Relaxed point defects in SrGeO3 (P-1)

Each is one defect in a periodic cell, named by the atoms that it adds and removes. Nearby atoms may have rearranged, and its site needn't be the most stable one. Unless it was free, the lattice is the bulk crystal's, which may come from another functional.

O in place of one Sr atom (Ge24O73Sr23, charge -4), loosely relaxed in r2SCAN:
120
Lattice="-6.5806 9.7283 0.0039 -2.0756 -6.5756 10.7198 8.6726 3.1666 10.7234" pbc="T T T"
O -2.964 6.072 1.145
O -1.604 2.738 1.284
O -4.857 9.24 1.717
Ge -6.125 8.374 2.483
Ge -3.206 5.578 2.767
Ge -1.685 2.866 3.022
O -1.85 4.585 3.514
Sr -3.221 9.227 3.581
O -3.176 2.085 3.735
O -0.337 2.085 3.795
O -3.474 6.72 4.056
O 0.62 -1.266 4.218
Sr -1.229 0.101 5.075
O -4.89 3.974 5.252
Sr -0.95 6.319 5.26
O -1.493 8.871 5.362
Sr 1.26 2.913 5.482
Sr -5.57 6.435 5.595
O -1.469 -1.95 6.361
O 0.91 7.584 6.459
O -0.365 4.203 6.638
O 0.502 0.792 6.743
Ge -3.883 0.013 6.759
O 3.263 0.85 6.816
Ge -1.765 9.611 6.933
O -2.577 1.125 7.093
Sr -3.574 3.457 7.219
O -4.514 7.985 7.301
O -0.492 10.786 7.256
O -2.131 5.901 7.36
Ge 1.839 0.027 7.579
O -6.962 5.782 7.683
Ge -1.337 -2.472 8.005
O 2.423 5.918 7.986
O -4.127 -1.114 8.121
O -5.837 3.222 8.095
Ge 1.135 7.216 8.145
O -4.475 5.468 8.233
Ge -0.718 4.701 8.283
Ge -3.295 6.923 8.27
O -2.064 8.518 8.289
O -2.825 -3.319 8.687
Sr -0.799 1.345 8.924
Ge -6.138 4.733 8.939
O 3.707 3.532 9.055
O -1.908 3.708 9.142
O 0.8 3.749 9.107
O -0.104 6.237 9.052
Sr 1.275 11.036 9.072
O -0.868 -1.332 9.222
O 1.642 0.326 9.301
O 6.684 3.762 9.293
Ge 2.346 4.636 9.262
O 1.312 8.512 9.286
O -7.907 4.158 9.583
O -3.268 7.037 10.027
Sr 3.362 1.536 10.539
Sr -3.246 -1.563 10.61
O -5.792 5.403 10.575
Sr -1.062 8.047 10.636
O -2.3 0.773 10.711
O 6.083 0.866 10.726
Sr 1.112 -1.752 10.785
O 2.66 5.473 10.783
Sr -3.395 4.711 10.877
Sr 5.172 4.808 10.916
Sr 3.311 8.25 10.864
O 3.608 -0.48 11.844
Sr -1.118 -4.754 12.087
O -1.211 -2.164 12.16
Ge -2.462 1.632 12.2
O 1.836 2.554 12.234
O -1.602 5.815 12.173
Ge 6.126 1.636 12.293
O 0.813 7.577 12.306
O 4.756 2.714 12.404
Sr 0.89 5.059 12.382
O -0.949 2.625 12.517
O -3.706 2.795 12.484
O 0.384 0.026 12.639
O 7.576 2.632 12.7
O 2.318 9.819 12.718
Ge 0.519 1.764 13.071
O 2.107 -2.326 13.249
O 4.201 7.43 13.187
Ge -1.019 -0.923 13.355
Ge 3.352 -1.001 13.465
O -2.305 0.374 13.517
Ge 0.972 8.835 13.481
O 6.203 0.351 13.563
Ge -1.687 6.025 13.903
O 0.6 -4.627 14.172
O 2.627 5.159 14.217
O 4.692 -1.952 14.268
Sr 3.227 2.743 14.394
Ge 3.964 6.233 14.5
Ge 1.881 -3.524 14.577
O 3.071 0.21 14.674
O -3.144 5.282 14.691
O -0.323 5.317 14.716
O 0.7 1.987 14.802
O -0.778 -1.339 15.022
O 1.166 8.46 15.164
O 5.004 2.353 15.954
Sr -1.133 3.255 15.96
O 1.607 -2.706 16.103
Sr 5.425 -0.234 16.062
Sr 1.118 -0.125 16.255
Sr 1.353 6.281 16.531
O 3.225 4.069 17.342
O 3.435 -0.568 17.624
O 0.464 4.179 17.56
O -0.701 7.309 17.577
Sr 3.269 -3.103 17.888
O 1.939 1.688 17.971
Ge 1.845 3.469 18.381
Ge 3.273 0.733 18.769
Ge 5.969 -1.96 19.278
O 1.626 3.604 20.086
O 3.06 0.403 20.457

O in place of one Sr atom (Ge24O73Sr23, charge +1, atomic moments summing to 0.9 μB), loosely relaxed in r2SCAN:
120
Lattice="-6.5806 9.7283 0.0039 -2.0756 -6.5756 10.7198 8.6726 3.1666 10.7234" pbc="T T T"
O -3.1 6.015 0.968
O -1.632 2.671 1.355
O -4.921 9.204 1.493
O -1.119 -0.468 2.413
Ge -6.077 8.391 2.502
Ge -3.215 5.614 2.653
Ge -1.724 2.923 3.088
O -1.842 4.685 3.4
Sr -3.218 9.352 3.626
O -3.439 6.866 3.828
O -3.158 2.24 3.943
O -0.349 2.208 3.882
O -5.699 8.595 4.189
Sr -1.057 0.148 5.119
Sr -1.079 6.411 5.232
O -4.955 3.959 5.406
O -1.596 8.971 5.397
Sr 1.238 3.103 5.521
Sr -5.36 6.458 5.474
O -1.361 -2.066 6.309
O 0.814 7.627 6.439
O -0.61 4.301 6.655
Ge -3.982 0.096 6.752
O 0.441 1.045 6.815
O 3.258 1.046 6.947
O -3.034 6.062 6.87
Ge -1.805 9.78 6.928
O -2.593 1.083 6.994
Sr -3.205 3.565 7.023
O -4.63 8.243 7.254
O -0.488 10.861 7.292
Ge 1.77 0.263 7.622
O -6.338 5.95 7.843
Ge -1.081 -2.505 7.963
O 2.38 6.009 7.983
Ge 1.025 7.244 8.108
Ge -3.285 7.301 8.054
O -2.011 8.597 8.264
Ge -0.46 4.498 8.385
O -2.415 -3.506 8.726
O -7.633 3.685 8.933
O -0.303 6.223 8.858
Sr -0.913 1.229 9.046
O -4.794 3.603 8.957
O 3.862 3.609 8.998
O 1.042 3.716 9.028
Ge -6.144 4.698 9.132
Sr 1.142 11.011 9.147
O -0.878 -1.286 9.176
O -1.788 3.675 9.161
Ge 2.533 4.719 9.227
O 1.157 8.489 9.322
O 1.569 0.402 9.355
O -3.494 6.875 9.724
Sr -3.206 -1.734 10.554
O -2.782 0.801 10.559
Sr -5.379 1.625 10.558
Sr 3.227 1.632 10.551
O -5.993 5.473 10.692
Sr -1.136 7.829 10.659
Sr 1.049 -1.728 10.774
Sr -3.34 4.683 10.826
Sr 5.371 4.682 10.767
O 2.77 5.477 10.786
Sr 3.224 8.021 10.855
O 5.733 1.88 11.023
O 3.65 -0.493 11.75
Ge -2.519 1.593 12.105
O -1.579 5.804 12.072
O -1.263 -2.134 12.152
O -0.974 2.507 12.167
O 1.787 2.579 12.172
O 0.865 7.566 12.202
O -3.857 2.703 12.338
Sr -1.158 -4.619 12.359
Sr 1.036 4.973 12.461
O 0.348 0.013 12.569
O 2.225 9.917 12.592
Ge 6.099 1.769 12.699
Ge 0.492 1.77 12.987
O 2.101 -2.338 13.139
Ge -1.054 -0.885 13.343
O 4.135 7.524 13.28
Ge 3.364 -1.044 13.364
O -2.383 0.374 13.418
Ge 1.025 8.788 13.407
O 6.135 0.203 13.492
O 4.79 2.878 13.484
Ge -1.734 5.967 13.804
O 0.512 -4.562 14.204
O -1.9 7.72 14.185
O 2.575 5.303 14.267
Ge 1.845 -3.486 14.508
O -3.225 5.232 14.537
O -0.392 5.242 14.631
Ge 3.942 6.299 14.596
O 3.097 0.108 14.665
O 0.346 1.878 14.711
O 4.071 2.556 14.65
O -0.866 -1.278 15.02
O 1.272 8.476 15.083
O 5.017 2.394 15.79
Sr -1.208 3.255 15.946
O 1.623 -2.618 16.008
Sr 5.475 -0.304 15.987
Sr 1.035 -0.035 16.151
Sr 1.265 6.169 16.25
O -0.644 7.39 17.306
O 3.456 -0.586 17.517
O 0.362 4.194 17.606
O 3.177 4.178 17.566
Sr 3.285 -3.065 17.761
O 1.911 1.664 17.93
Ge 1.711 3.395 18.344
O 4.624 1.913 18.618
Ge 3.256 0.686 18.67
Ge 6.125 -2.075 19.016
O 4.819 -2.861 19.85
O 1.604 3.55 20.079
O 3.148 0.334 20.363

O in place of one Sr atom (Ge24O73Sr23, charge -1, atomic moments summing to 0.8 μB), loosely relaxed in r2SCAN:
120
Lattice="-6.5806 9.7283 0.0039 -2.0756 -6.5756 10.7198 8.6726 3.1666 10.7234" pbc="T T T"
O -3.102 6.032 1.01
O -1.642 2.721 1.42
O -4.759 9.169 1.502
Ge -6.057 8.361 2.345
Ge -3.257 5.602 2.681
Ge -1.738 2.941 3.153
O -1.87 4.703 3.463
Sr -3.25 9.331 3.58
O -0.357 2.194 3.914
O -3.497 6.858 3.853
O -3.145 2.246 4.049
O 0.709 -1.082 4.06
Sr -1.071 0.167 5.198
Sr -1.072 6.445 5.209
O -4.987 3.996 5.425
Sr -5.453 6.508 5.439
O -1.602 8.989 5.356
Sr 1.249 3.131 5.547
O -1.429 -2.064 6.351
O 0.851 7.63 6.385
O -0.658 4.321 6.605
O -3.051 6.094 6.812
O 0.431 1.088 6.871
O 3.242 1.072 6.907
Ge -1.822 9.81 6.883
Sr -3.222 3.611 7.026
Ge -4.002 0.196 7.08
O -2.561 1.122 7.074
O -4.643 8.29 7.22
O -0.502 10.9 7.214
Ge 1.779 0.304 7.653
O 2.393 5.93 7.895
O -6.347 5.999 7.862
Ge -1.113 -2.48 8.007
Ge 1.076 7.202 8.044
Ge -3.301 7.322 8.008
O -4.02 -1.247 8.096
O -2.02 8.61 8.205
Ge -0.479 4.516 8.336
O -2.399 -3.505 8.827
O -0.289 6.235 8.798
O -7.624 3.705 8.907
O 1.024 3.685 8.903
O 3.859 3.591 9.05
O -4.776 3.683 8.975
O -1.798 3.711 9.144
Ge -6.152 4.741 9.146
Sr 1.101 10.98 9.115
O -0.864 -1.248 9.199
Sr -0.842 1.294 9.168
Ge 2.505 4.681 9.199
O 1.254 8.436 9.244
O 1.629 0.43 9.385
O -3.522 6.857 9.66
O -2.876 0.773 10.479
Sr -5.37 1.63 10.489
Sr -3.22 -1.749 10.627
Sr -1.071 7.962 10.641
Sr 3.37 1.594 10.686
O -6.035 5.496 10.717
O 2.651 5.511 10.73
Sr 1.107 -1.722 10.787
Sr -3.33 4.712 10.838
O -0.555 10.456 10.756
Sr 5.283 4.757 10.903
Sr 3.153 8.029 10.905
O 3.502 -0.632 11.694
O -0.985 2.363 11.925
Ge -2.568 1.536 12.037
O 1.717 2.615 12.089
O -1.532 5.779 12.058
O -1.252 -2.178 12.174
Ge 6.163 1.647 12.246
O -3.84 2.7 12.327
O 4.888 2.804 12.283
O 0.863 7.593 12.253
Sr -1.186 -4.672 12.384
O 7.717 2.585 12.402
Sr 1.066 4.999 12.527
O 0.361 -0.018 12.552
O 2.443 9.775 12.733
Ge 0.458 1.761 12.901
O 2.062 -2.398 13.152
Ge -1.029 -0.909 13.339
O -2.396 0.321 13.349
O 4.184 7.425 13.282
Ge 3.278 -1.033 13.365
Ge 1.025 8.843 13.444
O 6.328 0.415 13.556
Ge -1.73 6.004 13.779
O -1.893 7.757 14.103
O 0.499 -4.595 14.258
O 2.558 5.274 14.368
Ge 1.838 -3.511 14.538
O -3.21 5.239 14.521
O 3.031 0.12 14.61
O 0.206 1.912 14.606
O -0.407 5.292 14.657
Ge 3.931 6.267 14.652
O -0.849 -1.259 15.026
O 1.203 8.464 15.125
O 5.238 2.396 15.349
Sr 5.366 -0.26 15.89
Sr -1.205 3.296 15.941
O 1.63 -2.639 16.041
Sr 1.11 0.041 16.08
O 4.172 2.62 16.141
Sr 1.213 6.242 16.285
O 5.859 -2.29 17.366
O 3.466 -0.527 17.584
O 0.419 4.202 17.591
Sr 3.269 -3.009 17.817
O 1.952 1.742 18.005
O 3.229 4.334 18.154
Ge 1.675 3.438 18.504
Ge 3.254 0.716 18.758
Ge 6.087 -2.064 19.086
O 4.795 -2.853 19.953
O 1.443 3.573 20.228
O 3.084 0.374 20.442

O in place of one Sr atom (Ge24O73Sr23, charge -3, atomic moments summing to 0.9 μB), loosely relaxed in r2SCAN:
120
Lattice="-6.5806 9.7283 0.0039 -2.0756 -6.5756 10.7198 8.6726 3.1666 10.7234" pbc="T T T"
O -2.993 6.027 1.132
O -1.624 2.758 1.329
O -4.859 9.267 1.698
Ge -6.138 8.387 2.428
Ge -3.241 5.59 2.77
Ge -1.728 2.881 3.067
O -1.911 4.596 3.562
Sr -3.235 9.25 3.566
O -3.218 2.1 3.779
O -0.382 2.096 3.841
O -3.517 6.755 4.033
O 0.56 -1.258 4.166
Sr -1.254 0.087 5.094
O -4.944 3.962 5.323
Sr -0.969 6.337 5.256
O -1.503 8.87 5.344
Sr 1.246 2.906 5.518
Sr -5.617 6.461 5.522
O -1.407 -2.03 6.339
O 0.916 7.576 6.434
O -0.504 4.128 6.638
O 0.473 0.757 6.746
Ge -3.915 0.056 6.793
O 3.225 0.814 6.792
Ge -1.781 9.626 6.901
O -2.592 1.15 7.112
Sr -3.312 3.566 7.099
O -0.51 10.795 7.228
O -2.246 5.931 7.259
O -4.557 7.939 7.312
Ge 1.812 -0.003 7.578
O -6.822 5.797 7.747
Ge -1.283 -2.491 8.003
O 2.445 5.918 7.96
O -4.12 -1.118 8.128
Ge 1.147 7.205 8.114
Ge -3.252 6.991 8.237
Ge -0.594 4.601 8.323
O -2.063 8.528 8.267
O -5.454 3.308 8.383
O -4.388 5.334 8.508
O -2.737 -3.353 8.724
Sr -0.817 1.281 8.937
O 3.79 3.539 9.049
O 0.921 3.704 9.017
O -0.117 6.21 8.985
Ge -6.136 4.795 9.103
Sr 1.238 11.006 9.066
O -0.859 -1.318 9.203
O -1.822 3.691 9.189
Ge 2.436 4.643 9.239
O 1.64 0.311 9.295
O 6.75 3.739 9.271
O 1.301 8.483 9.274
O -7.834 4.053 9.516
O -3.312 7.045 9.99
Sr 3.345 1.538 10.534
Sr -3.238 -1.563 10.617
Sr -1.067 8.033 10.626
O 6.033 0.85 10.696
O -5.866 5.486 10.716
Sr 1.096 -1.718 10.832
O -2.261 0.758 10.762
O 2.678 5.463 10.774
Sr -3.406 4.686 10.853
Sr 5.228 4.79 10.902
Sr 3.326 8.243 10.854
O 3.575 -0.509 11.815
O -1.614 5.824 12.132
Sr -1.166 -4.724 12.188
O -1.232 -2.143 12.181
Ge -2.462 1.634 12.237
O 1.814 2.567 12.228
Ge 6.116 1.635 12.254
O 0.809 7.58 12.264
O 4.752 2.718 12.387
Sr 0.893 5.068 12.377
O -3.725 2.786 12.469
O -0.974 2.644 12.615
O 7.575 2.637 12.596
O 0.368 0.042 12.686
O 2.31 9.829 12.665
Ge 0.519 1.782 13.102
O 4.141 7.458 13.239
O 2.072 -2.299 13.273
Ge -1.038 -0.913 13.386
Ge 0.971 8.844 13.431
Ge 3.343 -0.996 13.453
O 6.207 0.362 13.534
O -2.33 0.375 13.554
Ge -1.725 6.022 13.861
O 0.551 -4.606 14.206
O 4.681 -1.957 14.245
O 2.59 5.179 14.25
Sr 3.25 2.758 14.382
Ge 3.928 6.255 14.546
Ge 1.851 -3.513 14.584
O -3.18 5.277 14.645
O 3.097 0.231 14.652
O -0.362 5.313 14.682
O 0.745 2.009 14.827
O -0.799 -1.351 15.05
O 1.161 8.445 15.11
Sr -1.156 3.232 15.911
Sr 5.423 -0.215 16.028
O 4.99 2.375 16
O 1.606 -2.71 16.122
Sr 1.137 -0.129 16.224
Sr 1.272 6.237 16.372
O 3.192 4.112 17.395
O 0.433 4.18 17.534
O -0.642 7.347 17.541
O 3.47 -0.561 17.611
Sr 3.312 -3.084 17.86
O 1.937 1.669 17.955
Ge 1.796 3.436 18.354
Ge 3.283 0.732 18.759
Ge 6.024 -1.984 19.253
O 1.597 3.622 20.057
O 3.066 0.38 20.44

O in place of one Ge atom (Ge23O73Sr24, charge -2), loosely relaxed in r2SCAN:
120
Lattice="-6.5806 9.7283 0.0039 -2.0756 -6.5756 10.7198 8.6726 3.1666 10.7234" pbc="T T T"
O -3.055 5.926 0.946
O -1.59 2.701 1.341
Ge -6.072 8.373 2.237
Ge -3.271 5.568 2.628
Ge -1.779 2.889 3.065
O -1.938 4.638 3.461
Sr -3.31 9.324 3.532
O -3.268 2.131 3.749
O -3.495 6.843 3.78
O -0.427 2.161 3.89
O -5.862 8.623 3.961
Sr -1.198 0.08 5.124
O -4.965 4.012 5.291
Sr -1.133 6.396 5.251
O -1.637 8.962 5.308
Sr -5.437 6.524 5.398
Sr 1.152 3.103 5.516
O -1.14 -2.159 6.329
O 0.764 7.619 6.418
O -0.605 4.319 6.735
O 0.476 1.032 6.773
O -3.065 6.068 6.85
O 3.3 1.061 6.937
O -2.466 1.365 6.884
Ge -1.794 9.752 6.858
Ge -3.843 0.224 6.958
Sr -3.378 3.599 7.069
O -4.613 8.289 7.202
O -0.446 10.809 7.191
Ge 1.799 0.301 7.633
O -6.16 5.906 7.876
O 2.217 5.858 7.914
Ge -0.891 -2.556 7.997
Ge -3.321 7.306 8.033
Ge 0.955 7.19 8.085
O -1.994 8.559 8.181
Ge -0.561 4.519 8.469
O -3.892 -0.294 8.613
O -7.774 3.731 8.778
O -2.197 -3.486 8.86
Sr -1.036 1.184 8.897
O -0.411 6.264 8.882
O -4.885 3.562 9.038
Sr 1.336 10.985 9.022
O -0.694 -1.273 9.146
O 3.705 3.474 9.071
O -1.915 3.712 9.213
Ge -6.273 4.626 9.164
O 6.882 3.609 9.256
O 0.888 3.775 9.267
Ge 2.458 4.68 9.256
O 1.236 8.416 9.271
O 1.629 0.457 9.362
O -3.545 6.933 9.709
Sr -5.103 1.354 10.239
Sr -3.152 -1.72 10.433
Sr -1.131 8.055 10.645
O 6.009 0.853 10.69
Sr 3.303 1.603 10.694
O -6.076 5.485 10.691
O 2.759 5.548 10.745
Sr 3.33 8.051 10.672
Sr 1.079 -1.666 10.848
O -2.497 0.807 10.765
Sr 5.327 4.698 10.86
Sr -3.472 4.752 10.862
O 3.491 -0.551 11.814
O -6.855 2.575 12.083
O -1.681 5.897 12.088
O -1.245 -2.104 12.202
Ge 6.142 1.657 12.24
O 0.763 7.595 12.232
Ge -2.476 1.683 12.257
O -3.868 2.729 12.33
O 1.81 2.656 12.329
Sr -1.204 -4.648 12.355
O 7.651 2.647 12.447
Sr 0.925 5.104 12.379
O -1.018 2.716 12.532
O 4.784 2.726 12.481
O 2.361 9.806 12.536
O 0.278 0.12 12.607
Ge 0.47 1.842 13.08
O 4.096 7.462 13.186
O 2.007 -2.255 13.299
Ge -1.078 -0.852 13.389
Ge 1.023 8.861 13.382
Ge 3.304 -0.975 13.483
O 6.302 0.418 13.546
O -2.361 0.452 13.577
Ge -1.755 6.067 13.827
O 4.669 -1.917 14.228
O 0.501 -4.543 14.262
O 2.544 5.195 14.27
Ge 3.881 6.276 14.529
Ge 1.821 -3.457 14.621
O -3.223 5.311 14.599
O -0.395 5.32 14.611
O 3.083 0.226 14.716
Sr 3.15 2.75 14.739
O 0.593 1.985 14.807
O -0.859 -1.267 15.057
O 1.274 8.489 15.052
Sr -1.167 3.282 15.908
Sr 5.452 -0.101 16.049
O 1.602 -2.63 16.15
O 5.077 2.39 16.237
Sr 1.064 -0.01 16.286
Sr 1.207 6.287 16.336
O 5.833 -2.261 17.291
O 2.186 1.87 17.251
O 0.445 4.221 17.473
O 3.291 4.391 17.472
Sr 3.209 -3.181 17.911
Ge 1.872 3.354 18.088
O 4.098 -0.836 18.374
Ge 5.862 -1.926 19.021
O 2.971 -0.521 19.297
O 1.671 3.453 19.854
O 3.357 0.297 20.43

O in place of one Ge atom (Ge23O73Sr24, charge -4), loosely relaxed in r2SCAN:
120
Lattice="-6.5806 9.7283 0.0039 -2.0756 -6.5756 10.7198 8.6726 3.1666 10.7234" pbc="T T T"
O -1.571 2.695 1.323
Ge -5.927 8.147 1.961
O -4.237 4.103 2.458
Ge -3.148 5.555 2.663
Ge -1.655 2.91 3.059
O -1.715 4.668 3.401
Sr -3.275 9.275 3.515
O -0.298 2.144 3.84
O -5.769 8.653 3.753
O -3.049 2.117 3.914
O -3.343 6.776 3.883
Sr -1.124 -0.01 4.938
O -4.925 4.08 5.206
Sr -5.506 6.536 5.193
Sr -1.022 6.398 5.288
O -1.52 8.972 5.322
Sr 1.241 3.039 5.532
O -1.065 -2.119 6.242
O 0.909 7.566 6.391
Ge -4.062 0.207 6.599
O -0.655 4.187 6.628
O 0.414 0.928 6.725
O 3.205 1.003 6.796
Ge -1.807 9.814 6.822
O -2.95 5.998 6.878
Sr -3.367 3.498 7.038
O -2.659 1.087 7.22
O -4.623 8.178 7.154
O -0.537 10.939 7.212
Ge 1.765 0.195 7.547
O 2.255 5.532 7.727
Ge -0.971 -2.492 7.926
O -6.334 5.873 7.92
Ge 1.494 7.233 8.007
Ge -3.265 7.279 7.991
O -2.05 8.636 8.167
Ge -0.512 4.552 8.341
O -2.521 -3.272 8.531
O -0.138 6.229 8.766
Sr -0.899 1.277 8.919
O -4.961 3.573 9.02
O -0.733 -1.285 9.144
O 3.797 3.474 9.126
O 0.869 3.551 9.062
O -1.877 3.766 9.131
Sr 1.282 10.9 9.116
Ge 2.392 4.519 9.189
O 1.67 0.397 9.283
Ge -6.17 4.789 9.345
O 1.254 8.354 9.339
O 6.718 3.951 9.353
O -7.85 4.2 9.633
O -3.48 6.885 9.664
Sr -5.743 1.454 10.228
Sr -3.221 -1.719 10.51
Sr -0.995 7.946 10.53
O -2.491 0.685 10.628
Sr 3.441 1.493 10.595
O 2.556 5.494 10.637
O 5.945 0.775 10.694
Sr 1.155 -1.667 10.828
O -5.781 5.6 10.847
Sr -3.351 4.694 10.868
Sr 5.142 4.863 10.996
O 2.787 10.497 11.013
Sr 3.043 8.058 11.097
O 3.555 -0.666 11.741
O -5.061 -0.485 11.736
O -1.244 -2.139 12.132
Ge -2.473 1.574 12.121
O -1.587 5.851 12.119
Ge 6.211 1.59 12.227
O 1.862 2.557 12.214
O -6.68 2.7 12.168
Sr -1.133 -4.79 12.337
O -0.943 2.564 12.301
O -3.798 2.679 12.264
O 0.783 7.578 12.325
O 7.722 2.512 12.443
O 4.871 2.712 12.426
Sr 0.891 5.025 12.363
O 0.362 0.032 12.646
Ge 0.52 1.782 13.024
O 2.046 -2.294 13.274
O 2.551 9.514 13.344
Ge 3.355 -1.025 13.424
Ge -1.053 -0.924 13.352
O -2.295 0.413 13.498
O 6.272 0.355 13.557
Ge 0.951 8.749 13.614
O 2.73 5.2 13.922
Ge -1.696 6.008 13.863
O 0.542 -4.585 14.267
O 4.652 -1.983 14.279
Sr 3.325 2.801 14.405
O -3.191 5.229 14.526
Ge 1.873 -3.516 14.582
O 3.091 0.253 14.564
Ge 4.02 6.15 14.598
O 0.677 2.046 14.746
O -0.35 5.242 14.66
O -0.804 -1.334 15.019
O 0.953 8.289 15.285
O 1.685 -2.682 16.109
Sr 5.44 -0.21 16.131
Sr 1.136 -0.117 16.147
O 5.114 2.242 16.051
Sr -0.994 3.264 16.143
O 3.54 4.51 16.497
Sr 1.36 6.097 16.479
O 3.376 -0.348 17.631
O -0.66 7.355 17.59
O 0.441 4.23 17.714
Sr 3.31 -2.937 17.939
O 1.231 1.322 18.344
O 3.918 2.43 18.738
O 1.278 4.988 18.701
Ge 2.899 0.895 18.793
Ge 6.021 -1.924 19.272
O 3.067 0.471 20.489

O in place of one Ge atom (Ge23O73Sr24, charge -1, atomic moments summing to 0.9 μB), loosely relaxed in r2SCAN:
120
Lattice="-6.5806 9.7283 0.0039 -2.0756 -6.5756 10.7198 8.6726 3.1666 10.7234" pbc="T T T"
O -3.073 5.895 0.926
O -1.612 2.74 1.314
Ge -6.089 8.393 2.247
Ge -3.279 5.564 2.617
Ge -1.77 2.903 3.053
O -1.943 4.643 3.456
Sr -3.303 9.32 3.517
O -3.251 2.121 3.737
O -3.51 6.842 3.764
O -0.425 2.155 3.867
O 0.679 -1.092 3.968
Sr -1.224 0.093 5.162
Sr -1.129 6.4 5.237
O -4.948 3.993 5.306
O -1.635 8.972 5.309
Sr -5.429 6.526 5.402
Sr 1.168 3.084 5.505
O -1.144 -2.157 6.338
O 0.756 7.613 6.418
O -0.601 4.303 6.714
O 0.466 1.021 6.778
O -3.063 6.057 6.841
Ge -1.797 9.754 6.862
Ge -3.883 0.167 7.011
O 3.293 1.058 6.959
O -2.493 1.289 7.004
Sr -3.314 3.577 7.069
O -4.622 8.265 7.221
O -0.454 10.816 7.208
Ge 1.792 0.28 7.627
O -6.205 5.881 7.881
O 2.276 5.914 7.937
Ge -0.916 -2.556 8.007
Ge -3.305 7.291 8.032
Ge 0.968 7.202 8.084
O -1.991 8.553 8.182
Ge -0.507 4.499 8.448
O -4.06 -0.487 8.614
O -2.269 -3.498 8.813
O -7.659 3.688 8.904
O -0.363 6.234 8.891
Sr -0.959 1.202 8.954
O -4.796 3.572 9.053
O 3.842 3.61 9.079
Sr 1.279 10.951 9.058
O -0.725 -1.298 9.18
O -1.838 3.684 9.221
O 0.977 3.742 9.182
Ge -6.159 4.647 9.206
Ge 2.499 4.715 9.263
O 1.197 8.431 9.283
O 1.618 0.447 9.36
O -3.521 6.9 9.707
Sr -5.136 1.341 10.233
Sr -3.119 -1.713 10.466
Sr 3.315 1.611 10.648
Sr -1.131 8.037 10.642
O -2.545 0.77 10.714
O 5.966 0.86 10.686
O -6.02 5.504 10.727
O 2.765 5.563 10.774
Sr 3.22 8.079 10.754
Sr 1.112 -1.677 10.852
Sr -3.38 4.72 10.878
Sr 5.326 4.623 10.974
O 3.504 -0.535 11.815
O -6.868 2.58 12.087
O -1.637 5.91 12.11
O -1.24 -2.123 12.196
Ge -2.487 1.646 12.211
O 0.813 7.602 12.22
Ge 6.122 1.632 12.251
O 1.812 2.65 12.281
O -3.871 2.7 12.312
Sr -1.172 -4.647 12.367
O 7.63 2.633 12.407
O -1.014 2.676 12.406
Sr 0.932 5.097 12.4
O 4.767 2.702 12.512
O 0.287 0.099 12.584
O 2.355 9.819 12.561
Ge 0.466 1.833 13.024
O 4.094 7.446 13.191
O 2.028 -2.254 13.301
Ge -1.066 -0.864 13.377
Ge 1.029 8.852 13.398
Ge 3.316 -0.965 13.484
O -2.36 0.431 13.54
O 6.296 0.398 13.55
Ge -1.741 6.075 13.848
O 4.678 -1.909 14.247
O 0.513 -4.546 14.261
O 2.557 5.178 14.287
Ge 3.895 6.263 14.539
Ge 1.83 -3.457 14.621
O -3.212 5.312 14.605
O -0.382 5.325 14.633
O 3.088 0.232 14.721
Sr 3.134 2.733 14.721
O 0.562 1.996 14.751
O -0.862 -1.276 15.048
O 1.263 8.483 15.071
Sr -1.142 3.279 15.944
Sr 5.477 -0.096 16.045
O 1.616 -2.631 16.154
Sr 1.035 -0.01 16.236
O 5.036 2.372 16.261
Sr 1.224 6.289 16.315
O 2.03 1.903 17.232
O 5.815 -2.239 17.376
O 0.417 4.309 17.531
O 3.276 4.378 17.538
Sr 3.283 -3.164 17.878
Ge 1.82 3.382 18.119
O 3.789 -0.618 18.206
O 2.877 0.026 18.987
Ge 6.061 -2.035 19.1
O 1.609 3.43 19.886
O 4.809 -2.877 19.978
O 3.267 0.211 20.284
